Relaxed crystal structures

NaSr2IrO6 (P21/c), relaxed in r2SCAN:
{"group": "P2_1/n", "cell": {"a": 5.693, "b": 5.858, "c": 8.048, "beta": 90.17}, "sites": [["Sr", "4e", 0.5118, 0.5534, 0.2479], ["Na", "2b", 0.5, 0, 0], ["Ir", "2c", 0, 0.5, 0], ["O", "4e", 0.1772, 0.2332, 0.9563], ["O", "4e", 0.2713, 0.684, 0.9596], ["O", "4e", 0.4217, 0.9777, 0.2725]]}

KBa2IrO6 (P21/c), relaxed in r2SCAN:
{"group": "P2_1/n", "cell": {"a": 6.024, "b": 6.255, "c": 8.628, "beta": 89.71}, "sites": [["Ba", "4e", 0.5123, 0.5531, 0.2479], ["K", "2b", 0.5, 0, 0], ["Ir", "2c", 0, 0.5, 0], ["O", "4e", 0.1603, 0.2472, 0.9538], ["O", "4e", 0.2598, 0.6676, 0.9609], ["O", "4e", 0.4222, 0.9708, 0.2883]]}

KNaBa4Ir2O12 (P-1), relaxed in r2SCAN:
{"group": "P-1", "cell": {"a": 5.863, "b": 5.895, "c": 10.654, "alpha": 74.48, "beta": 74.06, "gamma": 60.59}, "sites": [["K", "1a", 0, 0, 0], ["Na", "1h", 0.5, 0.5, 0.5], ["Ba", "2i", 0.1355, 0.1239, 0.6176], ["Ba", "2i", 0.3952, 0.373, 0.8555], ["Ir", "2i", 0.2336, 0.2533, 0.2608], ["O", "2i", 0.0567, 0.1615, 0.1751], ["O", "2i", 0.0708, 0.652, 0.6046], ["O", "2i", 0.0841, 0.605, 0.172], ["O", "2i", 0.3868, 0.8985, 0.3532], ["O", "2i", 0.4061, 0.3461, 0.3516], ["O", "2i", 0.4752, 0.8348, 0.8794]]}

K3IrO5 (Immm), relaxed in r2SCAN:
{"group": "Immm", "cell": {"a": 3.884, "b": 6.041, "c": 12.227}, "sites": [["K", "2a", 0, 0, 0], ["K", "4j", 0.5, 0, 0.2766], ["Ir", "2c", 0.5, 0.5, 0], ["O", "2d", 0.5, 0, 0.5], ["O", "8l", 0, 0.2188, 0.3914]]}

K3IrO5 (C2/m), relaxed in r2SCAN:
{"group": "C2/m", "cell": {"a": 8.16, "b": 9.103, "c": 8.299, "beta": 92.97}, "sites": [["K", "4g", 0, 0.2338, 0], ["K", "4h", 0, 0.2364, 0.5], ["K", "4i", 0.3027, 0, 0.7702], ["Ir", "4i", 0.2349, 0, 0.2572], ["O", "4i", 0.0149, 0, 0.2226], ["O", "4i", 0.3195, 0, 0.4608], ["O", "4i", 0.3675, 0, 0.0905], ["O", "8j", 0.2352, 0.2085, 0.2545]]}

LiSr2IrO6 (I4/m), relaxed in HSE06:
{"group": "I4/m", "cell": {"a": 5.407, "c": 8.331}, "sites": [["Sr", "4d", 0, 0.5, 0.25], ["Li", "2b", 0, 0, 0.5], ["Ir", "2a", 0, 0, 0], ["O", "4e", 0, 0, 0.2315], ["O", "8h", 0.2865, 0.1887, 0]]}

LiBaSrIrO6 (P4/nmm), relaxed in r2SCAN:
{"group": "P4/nmm", "origin": 2, "cell": {"a": 5.639, "c": 7.945}, "sites": [["Li", "2c", 0.25, 0.25, 0.2554], ["Ba", "2a", 0.75, 0.25, 0], ["Sr", "2b", 0.75, 0.25, 0.5], ["Ir", "2c", 0.25, 0.25, 0.7394], ["O", "2c", 0.25, 0.25, 0.5036], ["O", "2c", 0.25, 0.25, 0.9798], ["O", "8j", 0.0119, 0.0119, 0.7395]]}

LiSr2IrO6 (Cmc21), relaxed in r2SCAN:
{"group": "Cmc2_1", "cell": {"a": 5.47, "b": 9.694, "c": 9.208}, "sites": [["Li", "4a", 0, 0.1805, 0], ["Sr", "4a", 0, 0.172, 0.3439], ["Sr", "4a", 0, 0.4872, 0.5752], ["Ir", "4a", 0, 0.153, 0.7169], ["O", "4a", 0, 0.0221, 0.1211], ["O", "4a", 0, 0.3282, 0.8073], ["O", "8b", 0.2424, 0.0901, 0.8467], ["O", "8b", 0.243, 0.2142, 0.5853]]}

LiSr2IrO6 (P1), relaxed in r2SCAN:
{"group": "P1", "cell": {"a": 5.54, "b": 5.594, "c": 6.102, "alpha": 116.97, "beta": 91.5, "gamma": 118.06}, "sites": [["Li", "1a", 0, 0, 0], ["Sr", "1a", 0.2504, 0.3743, 0.6073], ["Sr", "1a", 0.511, 0.8597, 0.313], ["Ir", "1a", 0.735, 0.3559, 0.081], ["O", "1a", 0.0658, 0.4172, 0.26], ["O", "1a", 0.3848, 0.274, 0.9251], ["O", "1a", 0.5794, 0.9102, 0.9389], ["O", "1a", 0.5987, 0.3901, 0.3658], ["O", "1a", 0.8494, 0.3105, 0.7866], ["O", "1a", 0.9404, 0.8125, 0.2276]]}
